Relaxed structures: amorphous Fe47Co43Zr10

A learned potential made each cell by melting and quenching, and DFT then relaxed it at 0 K.

A cell of the glass, with its volume free (Co42Fe46Zr10), relaxed in r2SCAN:
98
Lattice="10.7311 0 0 0 10.7311 0 0 0 10.7311" pbc="T T T"
Co 8.959 0.075 0.055
Fe 1.783 3.579 0.067
Zr 7.246 8.865 0.532
Zr 2.515 0.279 0.65
Zr 10.273 2.347 0.697
Fe 1.413 6.118 0.773
Co 5.978 0.42 0.867
Co 8.195 4.454 1.145
Co 3.885 2.794 1.182
Co 9.477 6.733 1.375
Fe 9.803 9.047 1.355
Co 5.24 4.783 1.48
Fe 3.663 7.023 1.532
Co 1.525 8.496 1.64
Co 4.245 9.363 1.642
Fe 6.268 2.677 1.723
Fe 6.859 6.357 1.795
Co 2.773 4.693 2.121
Co 0.194 0.084 2.151
Co 8.422 0.61 2.29
Co 0.067 4.46 2.299
Co 1.953 2.301 2.38
Fe 4.32 0.865 2.7
Fe 8.601 2.915 2.85
Co 6.493 10.108 2.915
Co 5.47 8.027 3.023
Fe 8.133 8.187 3.006
Co 1.532 6.347 3.13
Fe 8.945 5.726 3.324
Fe 2.157 10.356 3.32
Fe 4.645 5.916 3.469
Co 0.013 1.858 3.592
Fe 6.828 4.353 3.564
Fe 6.562 1.46 3.839
Fe 3.026 8.034 3.775
Zr 4.362 3.301 3.851
Zr 0.15 8.434 3.864
Fe 1.478 3.824 4.188
Co 6.743 6.623 4.303
Co 4.549 9.924 4.399
Fe 8.657 10.104 4.481
Co 2.483 1.446 4.635
Fe 9.804 3.828 4.825
Co 8.758 1.692 4.929
Co 2.804 5.609 4.927
Co 10.709 5.985 4.942
Co 6.584 8.845 5.02
Co 0.196 0.011 5.068
Co 8.785 7.471 5.239
Co 4.647 1.33 5.547
Fe 6.868 3.045 5.737
Fe 8.09 5.188 5.664
Fe 4.411 7.379 5.709
Co 5.399 5.084 5.79
Fe 6.752 0.315 6.061
Co 3.088 3.436 6.061
Zr 2.593 9.717 6.135
Fe 1.626 7.109 6.418
Zr 0.593 2.158 6.474
Co 10.378 8.823 6.458
Co 0.996 4.744 6.641
Fe 6.824 6.967 6.654
Fe 9.077 0.397 6.874
Fe 8.041 9.026 6.901
Fe 9.046 3.38 7.143
Fe 3.004 1.417 7.338
Fe 3.35 5.515 7.255
Fe 5.47 9.005 7.298
Fe 4.956 3.566 7.637
Fe 5.101 0.505 7.766
Co 7.105 4.762 7.785
Zr 9.618 6.323 7.826
Fe 0.571 10.584 7.859
Fe 7.084 2.225 8.126
Fe 3.458 7.729 8.214
Co 5.393 6.262 8.293
Fe 2.494 3.54 8.37
Co 1.146 8.362 8.358
Fe 0.169 3.757 8.803
Co 7.056 7.963 8.831
Co 2.83 10.225 8.803
Fe 9.542 1.496 8.893
Co 1.421 5.949 8.917
Fe 9.364 9.209 8.9
Fe 7.166 10.603 8.876
Fe 1.411 1.624 9.303
Fe 8.611 3.881 9.472
Zr 4.641 1.923 9.769
Fe 4.844 9.481 9.875
Fe 6.33 4.282 10.069
Zr 3.703 5.255 10.064
Co 7.978 6.27 10.161
Fe 0.006 7.599 10.248
Co 0.435 10.091 10.194
Co 2.649 8.177 10.361
Fe 7.548 1.963 10.559
Co 10.276 5.115 10.579
Co 5.416 7.127 10.597

A cell of the glass, with its volume free (Co44Fe48Zr10), relaxed in r2SCAN:
102
Lattice="10.8538 0 0 0 10.8538 0 0 0 10.8538" pbc="T T T"
Fe 1.572 4.655 0.094
Fe 5.885 4.908 0.216
Co 4.003 1.139 0.339
Fe 8.711 10.451 0.267
Fe 1.735 2.315 0.607
Zr 5.469 7.699 0.596
Co 10.419 3.252 0.714
Co 8.248 4.128 0.719
Co 2.031 10.776 0.84
Co 2.651 8.475 0.923
Co 3.972 3.562 1.084
Co 3.257 6.123 1.111
Fe 10.851 8.879 1.357
Co 8.733 1.783 1.572
Fe 8.155 8.246 1.578
Zr 10.021 5.794 1.812
Co 0.07 0.776 1.893
Fe 6.976 0.18 2.045
Fe 4.293 10.148 1.978
Co 6.45 3.514 2.095
Fe 4.939 1.668 2.354
Fe 2.104 4.321 2.436
Co 7.298 6.015 2.455
Fe 1.462 7.016 2.507
Fe 4.96 5.434 2.567
Co 2.517 1.835 2.685
Fe 9.279 10.13 2.726
Fe 3.788 7.794 2.91
Fe 0.242 2.903 3.019
Co 6.217 8.99 2.962
Co 8.763 3.715 3.136
Zr 1.683 9.92 3.213
Co 10.303 7.844 3.507
Co 7.119 1.96 3.663
Co 4.391 3.461 3.668
Co 9.463 1.362 4.003
Co 3.084 5.86 3.95
Fe 5.609 0.294 4.223
Co 5.69 7.026 4.214
Co 8.15 8.226 4.233
Fe 6.525 4.391 4.329
Fe 0.553 5.381 4.314
Co 4.047 9.435 4.395
Co 3.367 0.984 4.594
Fe 7.909 10.635 4.709
Fe 0.947 1.295 4.928
Fe 2.438 3.465 4.882
Fe 1.691 7.803 4.895
Fe 10.332 9.853 4.947
Co 10.135 3.467 5.135
Zr 8.637 5.775 5.111
Co 6.157 9.09 5.484
Co 7.873 2.879 5.584
Fe 4.592 5.194 5.603
Co 10.444 7.394 5.872
Fe 2.111 10.103 5.939
Fe 3.983 7.775 5.973
Zr 5.127 2.477 6.067
Co 2.137 5.635 6.16
Fe 4.504 10.565 6.447
Co 0.9 3.123 6.58
Fe 6.332 7.003 6.587
Co 6.728 0.354 6.669
Zr 9.421 1.137 6.813
Fe 6.77 4.674 6.933
Zr 8.391 8.889 6.906
Fe 2.755 1.564 7.101
Fe 10.822 5.363 7.102
Co 0.243 9.341 7.065
Fe 1.97 7.685 7.364
Co 9.111 3.822 7.495
Co 3.038 3.928 7.519
Co 4.09 6.17 7.69
Fe 0.762 0.54 7.917
Fe 7.147 2.333 7.967
Fe 8.471 6.288 8.047
Co 3.069 9.8 8.052
Fe 5.519 8.941 8.315
Fe 10.502 7.427 8.436
Fe 4.927 0.83 8.627
Fe 5.291 3.886 8.553
Co 1.696 5.836 8.788
Fe 7.432 0.022 8.891
Zr 0.568 3.054 8.971
Fe 6.057 6.373 8.981
Co 9.657 10.107 8.989
Fe 7.672 4.315 9.307
Fe 2.396 0.808 9.494
Fe 3.42 7.544 9.503
Fe 7.625 8.438 9.582
Co 8.918 1.962 9.663
Fe 3.409 2.939 9.679
Zr 1.144 9.23 9.71
Fe 10.01 5.329 9.834
Co 3.812 5.256 9.908
Fe 3.946 9.829 10.261
Co 10.818 0.852 10.458
Co 9.642 7.815 10.525
Zr 6.452 2.102 10.698
Co 7.837 6.336 10.761
Co 1.025 6.897 10.846
Co 6.208 10.189 10.813

A cell of the glass, with its volume free (Co42Fe46Zr10), relaxed in r2SCAN:
98
Lattice="10.7382 0 0 0 10.7382 0 0 0 10.7382" pbc="T T T"
Fe 2.566 8.457 0.105
Co 0.504 3.953 0.417
Co 6.698 5.255 0.534
Co 1.314 6.459 0.544
Fe 4.456 6.662 0.471
Fe 9.842 10.588 0.462
Zr 6.529 0.139 0.804
Fe 8.891 4.02 0.858
Co 2.777 4.602 0.906
Fe 4.586 2.385 0.973
Fe 6.692 7.687 1.3
Fe 1.643 10.71 1.502
Fe 4.48 8.85 1.644
Zr 9.45 6.442 1.701
Co 2.329 2.401 1.774
Fe 0.596 8.466 1.808
Fe 10.731 2.055 1.932
Fe 6.787 3.01 2.038
Co 4.876 4.491 2.042
Fe 8.586 9.161 1.98
Co 2.919 6.758 2.16
Fe 4.036 0.361 2.351
Fe 8.509 1.301 2.36
Co 7.313 5.348 2.725
Co 0.384 4.33 2.794
Co 10.467 10.472 2.829
Co 2.817 4.672 3.243
Co 0.998 6.538 3.373
Fe 6.173 1.073 3.458
Co 4.077 2.464 3.545
Fe 8.878 3.769 3.489
Zr 5.206 6.734 3.522
Fe 6.005 9.402 3.46
Zr 2.559 8.977 3.564
Fe 7.921 7.611 3.73
Co 1.95 0.789 3.866
Co 10.154 8.265 3.877
Fe 6.001 3.893 4.202
Fe 8.418 10.266 4.246
Fe 10.171 1.641 4.257
Co 1.558 2.957 4.382
Co 9.824 5.925 4.706
Co 4.377 0.141 4.757
Co 3.072 6.537 4.824
Fe 7.811 1.945 4.943
Co 7.545 5.631 4.958
Fe 0.256 10.12 5.06
Co 1.224 5.044 5.222
Fe 3.775 4.195 5.295
Co 6.744 8.173 5.645
Fe 4.327 8.604 5.594
Co 5.551 2.068 5.655
Co 3.181 1.868 5.825
Co 6.66 10.489 5.984
Zr 1.089 7.65 6.071
Fe 9.077 8.818 6.151
Fe 2.52 10.27 6.171
Fe 0.911 1.391 6.292
Zr 9.801 3.452 6.265
Co 9.287 0.532 6.368
Co 6.951 3.902 6.471
Zr 5.387 6.143 6.734
Fe 1.924 3.538 6.992
Co 2.848 5.748 7.108
Fe 4.683 0.401 7.263
Zr 8.535 6.088 7.271
Co 0.372 5.48 7.468
Fe 0.463 9.896 7.533
Fe 5.179 8.764 7.716
Zr 4.514 3.262 7.839
Zr 7.451 1.792 7.912
Co 7.46 8.348 8.007
Fe 2.368 1.074 8.338
Co 9.896 7.894 8.267
Fe 10.342 1.358 8.423
Co 2.938 9.41 8.399
Fe 8.937 10.178 8.597
Co 6.737 4.645 8.752
Co 3.798 7.105 8.834
Fe 1.451 7.493 8.818
Co 0.628 3.365 8.867
Co 8.999 3.893 8.947
Co 6.526 10.389 8.909
Fe 2.285 5.173 9.337
Fe 6.091 6.88 9.383
Co 4.936 1.39 9.505
Fe 10.476 5.704 9.699
Co 1.013 10.024 9.796
Fe 2.803 2.849 10.006
Co 4.675 4.682 10.028
Co 8.288 6.393 9.952
Fe 4.995 9.031 10.08
Fe 7.968 8.741 10.321
Fe 6.693 2.928 10.35
Fe 0.92 1.532 10.496
Fe 9.039 1.974 10.48
Fe 10.374 8.192 10.461
Co 3.347 0.239 10.697

A cell of the glass, with its volume free (Co44Fe48Zr10), relaxed in r2SCAN:
102
Lattice="10.8444 0 0 0 10.8444 0 0 0 10.8444" pbc="T T T"
Fe 6.475 7.3 0.102
Fe 3.29 10.296 0.44
Zr 2.858 2.066 0.467
Co 4.636 5.873 0.528
Fe 3.946 8.079 0.492
Fe 5.645 0.975 0.593
Co 5.146 3.585 0.695
Fe 0.628 6.114 0.761
Fe 10.021 10.164 0.766
Fe 7.297 4.806 1.042
Co 1.39 8.577 1.006
Co 0.346 3.654 1.406
Co 2.799 4.498 1.407
Fe 9.702 7.937 1.372
Fe 7.495 9.341 1.565
Co 1.312 0.123 1.682
Co 8.06 0.87 1.654
Fe 8.976 3.07 1.817
Fe 5.167 9.778 1.932
Fe 9.586 5.509 2.07
Fe 7.457 6.854 2.249
Co 6.618 2.746 2.306
Fe 2.782 6.644 2.262
Co 5.259 7.556 2.406
Co 3.552 0.504 2.672
Fe 10.281 1.156 2.722
Co 4.343 2.733 2.734
Fe 5.264 5.095 2.679
Fe 2.783 9.056 2.795
Fe 0.488 7.386 3.126
Co 1.025 5.12 3.159
Co 5.958 0.702 3.297
Co 10.797 9.639 3.272
Zr 1.794 2.598 3.352
Fe 7.766 4.588 3.382
Co 8.486 10.416 3.527
Co 8.868 7.891 3.718
Fe 10.11 3.477 3.948
Fe 6.665 8.816 4.008
Fe 8.114 2.039 4.076
Fe 3.249 4.848 4.079
Fe 1.653 0.083 4.303
Co 4.08 7.342 4.321
Co 9.877 5.836 4.465
Fe 6.479 6.3 4.581
Fe 4.279 9.697 4.662
Fe 3.872 1.319 4.876
Zr 5.716 3.452 4.98
Co 1.857 8.769 5.018
Co 9.899 0.773 5.091
Fe 1.694 6.448 5.146
Co 0.906 4.219 5.544
Co 10.564 7.907 5.502
Co 8.252 4.626 5.635
Zr 6.5 0.227 5.797
Co 1.012 1.865 5.809
Fe 8.698 9.437 5.751
Co 3.094 3.275 5.966
Co 4.349 5.796 6.008
Co 8.213 7.103 6.048
Fe 5.933 8.077 6.266
Fe 9.426 2.789 6.359
Fe 0.091 10.024 6.485
Fe 3.419 7.981 6.632
Co 10.516 5.845 6.727
Co 6.488 5.47 6.912
Zr 2.659 10.595 6.965
Fe 4.761 1.722 7.159
Co 6.976 2.881 7.202
Co 8.606 0.662 7.299
Co 1.167 8.02 7.53
Co 4.649 4.059 7.648
Zr 2.245 5.433 7.644
Co 5.029 9.726 7.731
Co 0.061 1.198 7.768
Fe 9.591 7.88 7.892
Fe 8.762 5.089 7.985
Fe 7.465 9.483 8.006
Fe 10.772 3.665 8.181
Zr 2.323 2.386 8.393
Fe 7.336 7.164 8.458
Fe 6.5 0.836 8.666
Zr 4.742 6.962 8.749
Co 8.684 2.509 8.763
Fe 9.914 10.2 8.875
Fe 0.02 6 9.134
Fe 2.843 8.865 9.239
Co 4.006 0.368 9.284
Fe 5.024 2.489 9.454
Zr 6.613 4.646 9.451
Co 3.634 4.436 9.816
Co 1.339 10.593 9.812
Fe 0.16 8.249 9.965
Fe 5.709 9.572 10.139
Co 8.012 0.156 10.244
Co 1.272 4.213 10.154
Co 2.366 6.615 10.153
Fe 8.402 8.721 10.172
Co 8.852 6.449 10.387
Zr 10.494 1.706 10.531
Fe 9.467 4.235 10.458
Co 7.474 2.508 10.807
